Relaxed structures: Fm-3m Pt(100) on P6/mmm NbAu2(11-20)

6 cells of Pt(100) on 2 of NbAu2(11-20), with [011] along [0001]; the film is strained by −1.8% and −3.5% in the plane and +3.9% along its normal. The learned potential PET-MAD placed the film on the substrate, for up to three pairs of terminations. DFT then relaxed up to 6 Å on each side of the interface, with the rest of the substrate held and the rest of the film rigid, and the same atoms of each slab alone.

The interface (Au20Nb10Pt36), relaxed in r2SCAN+rVV10:
66
Lattice="5.467 0 0 0 8.0547 0 0 0 35.84" pbc="T T F"
Au 1.371 2.588 7.012
Au 4.105 2.588 7.012
Au 1.366 5.468 7.015
Au 4.099 5.468 7.015
Nb 0.002 0.003 7.345
Nb 2.735 0.003 7.345
Nb 2.73 4.029 9.377
Nb 5.464 4.029 9.377
Au 1.367 1.359 9.484
Au 4.1 1.359 9.484
Au 1.365 6.697 9.486
Au 4.098 6.697 9.486
Nb 0 0 11.783
Nb 2.733 0 11.783
Au 1.367 2.685 11.783
Au 4.1 2.685 11.783
Au 1.367 5.37 11.783
Au 4.1 5.37 11.783
Au 1.363 1.328 14.089
Au 4.097 1.328 14.089
Nb 2.73 4.027 14.073
Nb 5.465 4.027 14.073
Au 1.363 6.726 14.089
Au 4.096 6.726 14.089
Au 1.361 2.679 16.357
Au 4.094 2.679 16.357
Au 1.362 5.372 16.357
Au 4.095 5.372 16.357
Nb 2.721 8.053 16.586
Nb 5.454 8.053 16.586
Pt 1.351 1.322 18.651
Pt 4.084 1.322 18.651
Pt 1.35 6.728 18.651
Pt 4.084 6.728 18.651
Pt 1.344 4.025 18.76
Pt 4.078 4.025 18.76
Pt 2.715 2.673 20.769
Pt 5.449 2.673 20.769
Pt 2.715 5.376 20.769
Pt 5.449 5.376 20.769
Pt 2.716 8.052 20.755
Pt 5.45 8.052 20.755
Pt 1.349 1.339 22.805
Pt 4.082 1.339 22.805
Pt 1.348 4.024 22.835
Pt 4.082 4.024 22.835
Pt 1.349 6.709 22.805
Pt 4.082 6.709 22.805
Pt 2.715 2.682 24.854
Pt 5.448 2.682 24.854
Pt 2.715 5.367 24.854
Pt 5.448 5.367 24.854
Pt 2.715 8.052 24.854
Pt 5.448 8.052 24.854
Pt 1.347 1.339 26.891
Pt 4.081 1.339 26.891
Pt 1.347 4.023 26.891
Pt 4.081 4.023 26.891
Pt 1.347 6.708 26.891
Pt 4.081 6.708 26.891
Pt 2.714 2.683 28.88
Pt 5.447 2.683 28.88
Pt 2.714 5.368 28.88
Pt 5.447 5.368 28.88
Pt 2.714 8.053 28.88
Pt 5.447 8.053 28.88

The strained slab of Fm-3m Pt(100) alone (Pt36), relaxed in r2SCAN+rVV10:
36
Lattice="5.467 0 0 0 8.0547 0 0 0 24" pbc="T T F"
Pt 1.346 1.336 6.951
Pt 4.08 1.335 6.951
Pt 1.344 4.021 6.952
Pt 4.077 4.02 6.952
Pt 1.343 6.705 6.951
Pt 4.076 6.705 6.951
Pt 2.712 2.677 8.948
Pt 5.446 2.678 8.948
Pt 2.711 5.362 8.948
Pt 5.444 5.362 8.948
Pt 2.711 8.047 8.947
Pt 5.445 8.047 8.947
Pt 1.345 1.333 10.974
Pt 4.079 1.333 10.974
Pt 1.345 4.018 10.975
Pt 4.078 4.018 10.975
Pt 1.344 6.703 10.974
Pt 4.078 6.703 10.974
Pt 2.712 2.674 13.013
Pt 5.445 2.674 13.013
Pt 2.712 5.359 13.013
Pt 5.445 5.359 13.013
Pt 2.712 8.044 13.013
Pt 5.445 8.044 13.013
Pt 1.344 1.331 15.05
Pt 4.078 1.331 15.05
Pt 1.344 4.016 15.05
Pt 4.078 4.016 15.05
Pt 1.344 6.7 15.05
Pt 4.078 6.7 15.05
Pt 2.711 2.676 17.039
Pt 5.444 2.676 17.039
Pt 2.711 5.361 17.039
Pt 5.444 5.361 17.039
Pt 2.711 8.045 17.039
Pt 5.444 8.045 17.039
